Relaxed point defects in BiLi3 (Fm-3m)

Each is one defect in a periodic cell, named by the atoms that it adds and removes. Nearby atoms may have rearranged, and its site needn't be the most stable one. Unless it was free, the lattice is the bulk crystal's, which may come from another functional.

One interstitial H atom (Bi13HLi39, charge +1), relaxed in r2SCAN+rVV10:
53
Lattice="10.0115 -3.3372 0 0 -10.0115 -3.3372 -3.3372 0 -10.0115" pbc="T T T"
Bi 6.684 -13.229 -13.237
Li 4.958 -8.353 -11.651
Li 1.701 -8.338 -11.664
Li 4.815 -11.633 -11.614
Li -1.462 -8.295 -11.63
Bi 6.665 -10.104 -10.119
Li 6.675 -6.664 -10.089
Bi 0.049 -9.998 -9.969
Li 0.111 -6.625 -9.968
Bi 3.358 -6.642 -9.997
Bi 0.023 -3.322 -10.005
Li 3.293 -3.319 -10.026
Li 3.261 -9.998 -9.91
Li -1.655 -8.314 -8.372
Li 5.003 -8.34 -8.375
Li -1.657 -5.017 -8.387
Li 5.022 -11.671 -8.34
Li 1.701 -8.289 -8.295
Li 1.7 -4.99 -8.316
Li 4.982 -5 -8.276
Li -1.599 -1.67 -8.302
Li 1.682 -1.667 -8.3
Li -0.003 -9.992 -6.792
Bi 3.343 -10.001 -6.674
Li 6.69 -10.007 -6.675
Bi 6.695 -6.7 -6.732
Bi 0.002 -6.647 -6.663
Li 0.007 -3.401 -6.673
Li 6.701 -3.29 -6.657
Li 3.376 -6.666 -6.631
Bi 3.345 -3.343 -6.63
Li 5.013 -11.689 -5.039
Li 8.343 -11.64 -5.02
Li 1.691 -8.302 -5.017
Li 5.041 -8.338 -5.027
Li 8.309 -8.347 -5.033
Li 1.698 -5.008 -4.977
Li 5.069 -5.02 -5.03
Li 8.35 -5.021 -5.016
Li 1.667 -1.707 -4.982
Li 3.455 -10.002 -3.357
Bi 6.669 -10.018 -3.351
Li 3.421 -3.383 -3.382
Bi 3.401 -6.668 -3.347
Li 6.657 -6.707 -3.341
Li -0.037 -6.539 -3.301
Bi -0.017 -3.363 -3.33
Bi 6.704 -3.318 -3.349
Li 1.718 -5.017 -1.676
Li 5.043 -4.987 -1.668
Li 8.273 -5.031 -1.73
Li 1.773 -1.709 -1.718
H 0.026 -1.488 -1.03

One interstitial H atom (Bi13HLi39, charge -1), relaxed in r2SCAN+rVV10:
53
Lattice="10.0115 -3.3372 0 0 -10.0115 -3.3372 -3.3372 0 -10.0115" pbc="T T T"
Bi 6.677 -13.325 -13.207
Li 1.761 -8.369 -11.687
Li 4.939 -11.784 -11.56
Li 4.916 -8.498 -11.594
Li -1.665 -8.371 -11.584
Li 6.647 -6.591 -10.178
Li 3.477 -3.377 -10.171
Bi 3.454 -6.539 -10.094
Bi -0.103 -3.322 -10.061
Bi 0.072 -9.984 -10.007
Li -0.002 -6.695 -9.972
Li 3.214 -10.231 -9.866
Bi 6.615 -10.071 -9.926
Li 1.911 -8.13 -8.504
Li 5.029 -8.261 -8.377
Li 1.703 -4.955 -8.391
Li 4.939 -11.731 -8.265
Li -1.744 -8.326 -8.35
Li -1.733 -4.962 -8.331
Li 1.638 -1.789 -8.336
Li -1.677 -1.711 -8.268
Li 5.02 -4.985 -8.238
Li 0.354 -9.385 -7.058
Bi 0.02 -6.651 -6.756
Li 6.563 -10.049 -6.707
Bi 3.366 -9.898 -6.669
Li 3.418 -6.707 -6.56
Bi 6.699 -6.654 -6.547
Li -0.035 -3.428 -6.486
Bi 3.258 -3.376 -6.543
Li 6.708 -3.437 -6.516
Li 8.413 -11.695 -5.055
Li 4.928 -11.711 -5.006
Li 8.272 -8.516 -4.993
Li 5.065 -8.364 -4.873
Li 1.662 -8.319 -4.908
Li 1.667 -5.16 -4.948
Li 4.969 -5.02 -4.907
Li 1.424 -1.642 -4.711
Li -1.312 -1.468 -4.661
Bi 6.654 -10.166 -3.306
Li 3.268 -10.101 -3.296
Li 6.859 -6.561 -3.294
Bi -0.045 -3.754 -3.306
Bi 6.618 -3.31 -3.325
H 0.005 -0.919 -3.251
Li -0.09 -6.768 -3.183
Bi 3.359 -6.728 -3.246
Li 3.174 -3.446 -3.246
Li 8.717 -4.728 -2
Li 1.371 -1.444 -1.955
Li 1.617 -5.155 -1.596
Li 4.983 -4.986 -1.643
